Relaxed structures from a DFT study of SiH2OCH(CH2N(CH3)2)(CH3) adsorbed on Ni-terminated δ-Ni2Si(100) (axes b < a < c)

They can include metastable forms and reference structures, such as a clean host or a free molecule. Learned potentials proposed many of the starting structures, and made any amorphous part.

A slab (C5H14NNi48OSi25), relaxed in rev-vdW-DF2 with the first 32 atoms held:
94
Lattice="10.2355 0 0 -0.551 10.2207 0 0 0 25" pbc="T T F"
Ni 0.311 1.679 6
Ni 7.85 4.234 6
Ni 5.154 6.789 6
Ni 2.457 9.344 6
Ni 4.737 0.949 6.646
Ni 2.041 3.504 6.646
Ni 9.58 6.059 6.646
Ni 6.883 8.614 6.646
Si 9.008 0.055 6.872
Si 6.311 2.61 6.872
Si 3.615 5.165 6.872
Si 0.918 7.72 6.872
Si 2.542 1.332 7.232
Si -0.155 3.887 7.232
Si 7.384 6.443 7.232
Si 4.687 8.998 7.232
Ni 8.507 2.226 7.459
Ni 5.81 4.782 7.459
Ni 3.114 7.337 7.459
Ni 0.417 9.892 7.459
Ni 6.777 0.401 8.104
Ni 4.081 2.956 8.104
Ni 1.384 5.511 8.104
Ni 8.923 8.067 8.104
Ni 0.762 2.154 8.508
Ni 8.3 4.709 8.508
Ni 5.604 7.264 8.508
Ni 2.907 9.819 8.508
Ni 9.268 0.329 9.154
Ni 6.571 2.884 9.154
Ni 3.874 5.439 9.154
Ni 1.178 7.994 9.154
Si 5.002 1.217 9.317
Si 2.298 3.785 9.342
Si 7.148 8.886 9.343
Si 9.836 6.338 9.358
Si 8.758 2.498 9.688
Si 6.053 5.014 9.79
Si 3.35 7.59 9.777
Si 0.636 10.142 9.795
Ni 2.775 1.585 9.905
Ni 0.084 4.139 9.938
Ni 7.62 6.681 9.943
Ni 4.947 9.269 9.928
Ni 9.347 8.495 10.526
Ni 7.32 0.949 10.641
Ni 4.5 3.381 10.563
Ni 1.773 5.973 10.559
Ni 5.201 6.833 11.035
Ni 2.502 9.385 11.034
Ni 0.165 1.695 11.085
Ni 7.884 4.129 11.093
Ni 4.75 0.952 11.552
Ni 1.961 3.393 11.591
Ni 9.549 6.025 11.6
Ni 6.866 8.606 11.567
Si 3.588 5.132 11.918
Si 8.932 0.023 12.231
Si 2.571 1.238 12.194
Si 6.302 2.545 12.165
Si 10.002 3.859 12.229
Ni 5.796 4.754 12.233
Ni 3.083 7.32 12.217
Si 4.663 8.979 12.249
Ni 0.386 9.854 12.206
Si 7.362 6.428 12.274
Si 0.833 7.644 12.291
Ni 8.505 2.224 12.835
Ni 6.716 0.332 12.925
Ni 1.397 5.451 12.937
Ni 8.867 8.055 12.891
Ni 4.03 2.923 12.968
Si 2.168 3.64 13.975
H 0.695 1.209 14.073
H 3.758 3.448 14.481
H 1.937 5.21 14.459
H 7.749 4.318 14.826
N 8.475 2.333 14.936
H 6.352 2.433 15.045
H 7.03 0.764 15.06
C 0.716 1.575 15.119
O 1.227 2.916 15.133
H 9.512 4.185 15.11
C 7.17 1.806 15.417
C 8.535 3.761 15.355
H 2.636 0.682 15.523
H 9.212 0.477 15.577
C 9.525 1.531 15.644
C 1.618 0.662 15.938
H 0.708 9.843 15.898
H 8.37 3.836 16.447
H 7.147 1.796 16.525
H 9.508 1.824 16.714
H 1.659 0.992 16.987

A slab (C5H14NNi48OSi25), relaxed in rev-vdW-DF2 with the first 32 atoms held:
94
Lattice="10.2355 0 0 -0.551 10.2207 0 0 0 25" pbc="T T F"
Ni 0.311 1.679 6
Ni 7.85 4.234 6
Ni 5.154 6.789 6
Ni 2.457 9.344 6
Ni 4.737 0.949 6.646
Ni 2.041 3.504 6.646
Ni 9.58 6.059 6.646
Ni 6.883 8.614 6.646
Si 9.008 0.055 6.872
Si 6.311 2.61 6.872
Si 3.615 5.165 6.872
Si 0.918 7.72 6.872
Si 2.542 1.332 7.232
Si -0.155 3.887 7.232
Si 7.384 6.443 7.232
Si 4.687 8.998 7.232
Ni 8.507 2.226 7.459
Ni 5.81 4.782 7.459
Ni 3.114 7.337 7.459
Ni 0.417 9.892 7.459
Ni 6.777 0.401 8.104
Ni 4.081 2.956 8.104
Ni 1.384 5.511 8.104
Ni 8.923 8.067 8.104
Ni 0.762 2.154 8.508
Ni 8.3 4.709 8.508
Ni 5.604 7.264 8.508
Ni 2.907 9.819 8.508
Ni 9.268 0.329 9.154
Ni 6.571 2.884 9.154
Ni 3.874 5.439 9.154
Ni 1.178 7.994 9.154
Si 4.995 1.216 9.305
Si 2.294 3.781 9.332
Si 7.147 8.883 9.334
Si 9.837 6.336 9.362
Si 8.758 2.494 9.692
Si 6.057 5.022 9.781
Si 3.347 7.59 9.778
Si 0.634 10.143 9.8
Ni 2.767 1.581 9.92
Ni 0.083 4.136 9.946
Ni 7.625 6.684 9.945
Ni 4.943 9.268 9.919
Ni 4.5 3.382 10.544
Ni 9.357 8.498 10.53
Ni 7.309 0.928 10.632
Ni 1.77 5.976 10.559
Ni 5.204 6.848 11.03
Ni 2.49 9.38 11.039
Ni 0.166 1.7 11.109
Ni 7.892 4.143 11.08
Ni 4.73 0.945 11.535
Ni 1.971 3.407 11.581
Ni 9.556 6.025 11.608
Ni 6.87 8.616 11.56
Si 3.597 5.141 11.882
Si 6.3 2.55 12.094
Si 8.945 0.032 12.201
Si 2.553 1.248 12.231
Si 10.004 3.858 12.247
Ni 5.801 4.763 12.209
Ni 3.085 7.32 12.224
Si 4.662 8.982 12.237
Ni 0.388 9.86 12.235
Si 7.365 6.436 12.276
Si 0.835 7.645 12.293
Ni 8.482 2.233 12.814
Ni 6.702 0.349 12.92
Ni 4.068 2.925 12.936
Ni 1.405 5.443 12.948
Ni 8.867 8.059 12.889
Si 2.257 3.658 13.953
H 3.852 3.454 14.444
H 1.991 5.259 14.438
H 6.391 1.093 14.718
N 8.217 2.193 14.911
H 6.508 3.436 14.901
H -0.212 3.987 14.947
H 7.904 0.09 15.019
H 8.04 4.315 15.065
H 10.023 1.154 15.206
O 1.482 2.812 15.15
C 7.372 1.023 15.254
C 7.502 3.41 15.369
C 0.199 3.229 15.643
C 9.501 2.012 15.656
H 7.123 1.019 16.334
H 7.386 3.392 16.47
H 9.247 1.751 16.703
H 1.046 4.735 16.945
C 0.382 3.861 17.015
H 9.651 4.191 17.424
H 0.828 3.135 17.711

A slab (C5H14NNi48OSi25), relaxed in rev-vdW-DF2 with the first 32 atoms held:
94
Lattice="10.2355 0 0 -0.551 10.2207 0 0 0 25" pbc="T T F"
Ni 0.311 1.679 6
Ni 7.85 4.234 6
Ni 5.154 6.789 6
Ni 2.457 9.344 6
Ni 4.737 0.949 6.646
Ni 2.041 3.504 6.646
Ni 9.58 6.059 6.646
Ni 6.883 8.614 6.646
Si 9.008 0.055 6.872
Si 6.311 2.61 6.872
Si 3.615 5.165 6.872
Si 0.918 7.72 6.872
Si 2.542 1.332 7.232
Si -0.155 3.887 7.232
Si 7.384 6.443 7.232
Si 4.687 8.998 7.232
Ni 8.507 2.226 7.459
Ni 5.81 4.782 7.459
Ni 3.114 7.337 7.459
Ni 0.417 9.892 7.459
Ni 6.777 0.401 8.104
Ni 4.081 2.956 8.104
Ni 1.384 5.511 8.104
Ni 8.923 8.067 8.104
Ni 0.762 2.154 8.508
Ni 8.3 4.709 8.508
Ni 5.604 7.264 8.508
Ni 2.907 9.819 8.508
Ni 9.268 0.329 9.154
Ni 6.571 2.884 9.154
Ni 3.874 5.439 9.154
Ni 1.178 7.994 9.154
Si 4.995 1.217 9.306
Si 2.292 3.783 9.315
Si 7.15 8.875 9.34
Si 9.832 6.337 9.358
Si 8.741 2.462 9.785
Si 6.047 5.032 9.754
Si 3.343 7.583 9.791
Si 0.647 10.135 9.787
Ni 2.783 1.592 9.906
Ni 0.077 4.139 9.926
Ni 4.926 9.241 9.915
Ni 7.618 6.685 9.957
Ni 1.784 5.978 10.527
Ni 9.354 8.511 10.536
Ni 7.209 0.796 10.582
Ni 4.516 3.433 10.58
Ni 0.374 1.726 11.047
Ni 7.851 4.269 11.031
Ni 2.488 9.402 11.049
Ni 5.185 6.765 11.062
Ni 4.712 0.937 11.534
Ni 2.05 3.489 11.542
Ni 9.556 6.025 11.593
Ni 6.842 8.574 11.568
Si 6.263 2.53 12.035
Si 3.57 5.129 12.13
Si 2.538 1.325 12.239
Ni 8.508 2.206 12.203
Si -0.142 3.873 12.249
Ni 3.079 7.336 12.219
Si 4.677 9.001 12.229
Ni 0.386 9.874 12.244
Si 8.374 10.192 12.223
Si 7.358 6.407 12.31
Si 0.841 7.653 12.307
Ni 5.809 4.728 12.408
Ni 1.38 5.473 12.88
Ni 8.88 8.029 12.883
Ni 6.744 0.403 12.999
Ni 4.067 2.935 12.978
H 7.806 2.767 14.164
Si 5.274 4.13 14.519
H 3.951 3.036 14.556
H 6.057 8.409 15.03
N 6.772 0.305 15.057
H 7.733 9.024 15.062
H 4.224 9.835 15.167
H 4.95 1.381 15.309
C 7.616 2.758 15.266
H 4.685 5.168 15.421
H 8.703 0.962 15.529
O 6.359 3.369 15.536
C 6.715 9.178 15.454
C 5.387 0.421 15.59
H 8.691 4.6 15.562
C 7.673 1.302 15.72
H 9.708 3.147 15.717
C 8.716 3.568 15.94
H 6.726 9.089 16.556
H 5.404 0.333 16.693
H 7.493 1.253 16.813
H 8.569 3.591 17.031

A slab (C5H14NNi48OSi25), relaxed in rev-vdW-DF2 with the first 32 atoms held:
94
Lattice="10.2355 0 0 -0.551 10.2207 0 0 0 25" pbc="T T F"
Ni 0.311 1.679 6
Ni 7.85 4.234 6
Ni 5.154 6.789 6
Ni 2.457 9.344 6
Ni 4.737 0.949 6.646
Ni 2.041 3.504 6.646
Ni 9.58 6.059 6.646
Ni 6.883 8.614 6.646
Si 9.008 0.055 6.872
Si 6.311 2.61 6.872
Si 3.615 5.165 6.872
Si 0.918 7.72 6.872
Si 2.542 1.332 7.232
Si -0.155 3.887 7.232
Si 7.384 6.443 7.232
Si 4.687 8.998 7.232
Ni 8.507 2.226 7.459
Ni 5.81 4.782 7.459
Ni 3.114 7.337 7.459
Ni 0.417 9.892 7.459
Ni 6.777 0.401 8.104
Ni 4.081 2.956 8.104
Ni 1.384 5.511 8.104
Ni 8.923 8.067 8.104
Ni 0.762 2.154 8.508
Ni 8.3 4.709 8.508
Ni 5.604 7.264 8.508
Ni 2.907 9.819 8.508
Ni 9.268 0.329 9.154
Ni 6.571 2.884 9.154
Ni 3.874 5.439 9.154
Ni 1.178 7.994 9.154
Si 2.305 3.773 9.334
Si 9.837 6.327 9.304
Si 7.137 8.891 9.332
Si 4.995 1.225 9.362
Si 3.365 7.604 9.692
Si 8.74 2.48 9.778
Si 6.027 5.033 9.8
Si 0.663 10.132 9.781
Ni 2.783 1.574 9.945
Ni 0.101 4.157 9.919
Ni 7.609 6.692 9.92
Ni 4.926 9.246 9.946
Ni 4.515 3.388 10.53
Ni 9.342 8.493 10.544
Ni 7.164 0.866 10.559
Ni 1.916 6.038 10.631
Ni 0.362 1.737 11.03
Ni 7.883 4.27 11.039
Ni 5.008 6.81 11.109
Ni 2.499 9.255 11.08
Ni 9.572 6.055 11.535
Ni 4.714 0.914 11.608
Ni 2.028 3.506 11.56
Ni 6.814 8.517 11.58
Si 8.99 0.031 11.882
Si 0.907 7.66 12.092
Ni 8.478 2.21 12.224
Si -0.18 3.871 12.237
Ni 5.782 4.749 12.236
Si 3.552 5.142 12.201
Si 7.395 6.358 12.23
Si 4.611 8.969 12.247
Ni 0.407 9.873 12.209
Si 2.522 1.326 12.276
Si 6.228 2.535 12.295
Ni 3.089 7.345 12.812
Ni 6.799 0.332 12.948
Ni 4.024 2.949 12.889
Ni 1.31 5.46 12.92
Ni 8.911 8.034 12.935
Si 7.099 8.766 13.951
H 7.384 0.145 14.439
H 8.693 8.565 14.443
H 0.993 6.217 14.716
N 2.823 7.309 14.909
H 1.121 8.561 14.898
H 2.501 5.207 15.016
H 4.636 9.1 14.955
O 6.326 7.918 15.148
H 2.658 9.432 15.063
H 4.627 6.265 15.197
C 1.973 6.143 15.252
C 2.114 8.529 15.367
C 5.044 8.336 15.645
C 4.107 7.122 15.652
H 1.724 6.138 16.332
H 1.997 8.512 16.468
H 3.853 6.856 16.698
C 5.233 8.958 17.021
H 5.899 9.829 16.956
H 4.269 9.288 17.435
H 5.679 8.225 17.71
